Relaxed point defects in CuNb2O6 (Pbcn)

Each is one defect in a periodic cell, named by the atoms that it adds and removes. Nearby atoms may have rearranged, and its site needn't be the most stable one. Unless it was free, the lattice is the bulk crystal's, which may come from another functional.

One O vacancy (Cu16Nb32O95, net moment 1 μB), relaxed in r2SCAN:
143
Lattice="0 11.2092 0 0 -5.6046 -10.2757 -14.1322 -11.2092 0" pbc="T T T"
O -10.485 -11.934 -10.08
O -10.739 -9.137 -10.071
O -10.487 -6.342 -10.069
O -10.763 -3.527 -10.082
O -5.76 -6.174 -9.721
O -1.302 -3.38 -9.731
O -5.769 -0.588 -9.747
O -1.316 2.218 -9.743
O -5.898 -8.939 -9.526
O -5.876 -3.327 -9.503
O -1.189 -0.532 -9.528
O -1.175 5.068 -9.475
Nb -11.934 -12.945 -9.317
Nb -9.324 -10.147 -9.194
Nb -9.312 -4.592 -9.227
Nb -11.918 -7.35 -9.146
Cu -7.048 -7.463 -8.974
Cu -7.063 -1.874 -9.001
Cu -0.024 0.94 -8.975
Cu -0.023 -4.682 -8.911
Nb -4.801 -4.571 -8.794
Nb -2.254 -1.778 -8.804
Nb -4.839 1.015 -8.806
Nb -2.264 3.811 -8.802
O -12.938 -11.738 -8.483
O -8.262 -8.91 -8.475
O -8.285 -3.323 -8.512
O -8.378 -6.16 -8.263
O -12.933 -6.124 -8.308
O -8.353 -0.566 -8.264
O -12.827 -14.567 -8.233
O -12.827 -8.983 -8.243
O -3.641 -6.326 -7.897
O -3.373 -3.563 -7.903
O -3.667 -0.754 -7.915
O -3.443 2.036 -7.924
O -10.444 -10.482 -7.491
O -10.712 -7.681 -7.513
O -10.495 -4.851 -7.49
O -10.698 -2.038 -7.519
O -5.758 -5.028 -7.159
O -1.304 -2.221 -7.156
O -5.775 0.554 -7.162
O -1.365 3.318 -7.186
O -5.866 -7.87 -6.967
O -1.181 0.506 -6.953
O -5.878 -2.294 -6.935
Nb -11.609 -3.47 -6.777
O -0.979 6.22 -6.843
Nb -11.884 -9.442 -6.61
Nb -9.305 -6.651 -6.619
Nb -9.181 -0.872 -6.557
Cu -14.126 -6.584 -6.351
Cu -7.061 -3.745 -6.42
Cu -0.016 -0.951 -6.404
Cu -7.007 1.888 -6.392
Nb -2.259 1.754 -6.253
Nb -4.8 -6.631 -6.235
Nb -2.209 -3.833 -6.22
Nb -4.806 -1.045 -6.226
O -8.27 -2.28 -5.956
O -12.926 -10.716 -5.918
O -8.239 -7.883 -5.899
O -12.799 -7.84 -5.683
O -8.38 -5.027 -5.693
O -12.862 -2.293 -5.675
O -8.301 0.589 -5.624
O -3.627 -4.88 -5.341
O -3.399 -2.076 -5.338
O -3.674 0.719 -5.346
O -3.414 3.521 -5.343
O -10.482 -6.348 -4.964
O -10.811 -3.617 -4.957
O -10.704 -9.164 -4.922
O -10.48 -0.771 -4.946
O -5.755 -6.172 -4.6
O -1.314 -3.364 -4.554
O -5.764 -0.583 -4.588
O -1.315 2.216 -4.602
O -5.889 -3.33 -4.375
O -1.184 -0.52 -4.373
O -5.887 2.274 -4.381
O -1.14 5.04 -4.422
Nb -11.871 -7.375 -4.044
Nb -9.32 -4.601 -4.043
Nb -11.895 -1.766 -4.013
Nb -9.336 1.049 -3.972
Cu -7.046 -7.461 -3.848
Cu -7.051 -1.864 -3.828
Cu -0.026 0.946 -3.843
Cu -0.057 6.558 -3.793
Nb -4.807 -4.572 -3.677
Nb -2.259 -1.757 -3.651
Nb -4.812 1.031 -3.667
Nb -2.249 3.826 -3.685
O -12.903 -6.048 -3.445
O -8.3 -3.299 -3.389
O -12.936 -11.704 -3.334
O -8.265 2.301 -3.311
O -12.843 -8.972 -3.111
O -8.372 -6.167 -3.123
O -12.857 -3.346 -3.085
O -8.385 -0.575 -3.1
O -3.421 -3.526 -2.77
O -3.667 -0.73 -2.766
O -3.407 2.062 -2.777
O -3.647 4.867 -2.786
O -10.736 -7.67 -2.356
O -10.484 -4.862 -2.362
O -10.743 -2.073 -2.371
O -10.489 0.721 -2.352
O -5.758 -5.04 -2.036
O -5.766 0.567 -2.026
O -1.315 3.368 -2.035
O -1.315 8.983 -2.011
O -5.899 -2.279 -1.809
O -1.184 0.511 -1.794
O -5.877 3.319 -1.817
O -1.2 6.137 -1.846
Nb -11.912 -9.472 -1.481
Nb -9.31 -6.638 -1.482
Nb -11.899 -3.841 -1.465
Nb -9.326 -1.065 -1.463
Cu -7.042 -3.759 -1.266
Cu -7.045 1.86 -1.282
Cu -0.069 4.677 -1.289
Cu -0.034 10.26 -1.238
Nb -4.826 -1.036 -1.092
Nb -2.254 1.764 -1.089
Nb -4.807 4.566 -1.108
Nb -2.274 7.372 -1.095
O -12.947 -5.121 -0.784
O -8.27 -2.318 -0.772
O -8.259 3.316 -0.776
O -12.945 0.493 -0.727
O -12.896 -7.841 -0.594
O -8.37 0.561 -0.565
O -8.375 -5.042 -0.545
O -12.85 -2.233 -0.507
O -3.423 -2.079 -0.214
O -3.658 0.727 -0.202
O -3.409 3.528 -0.207
O -3.667 6.327 -0.212
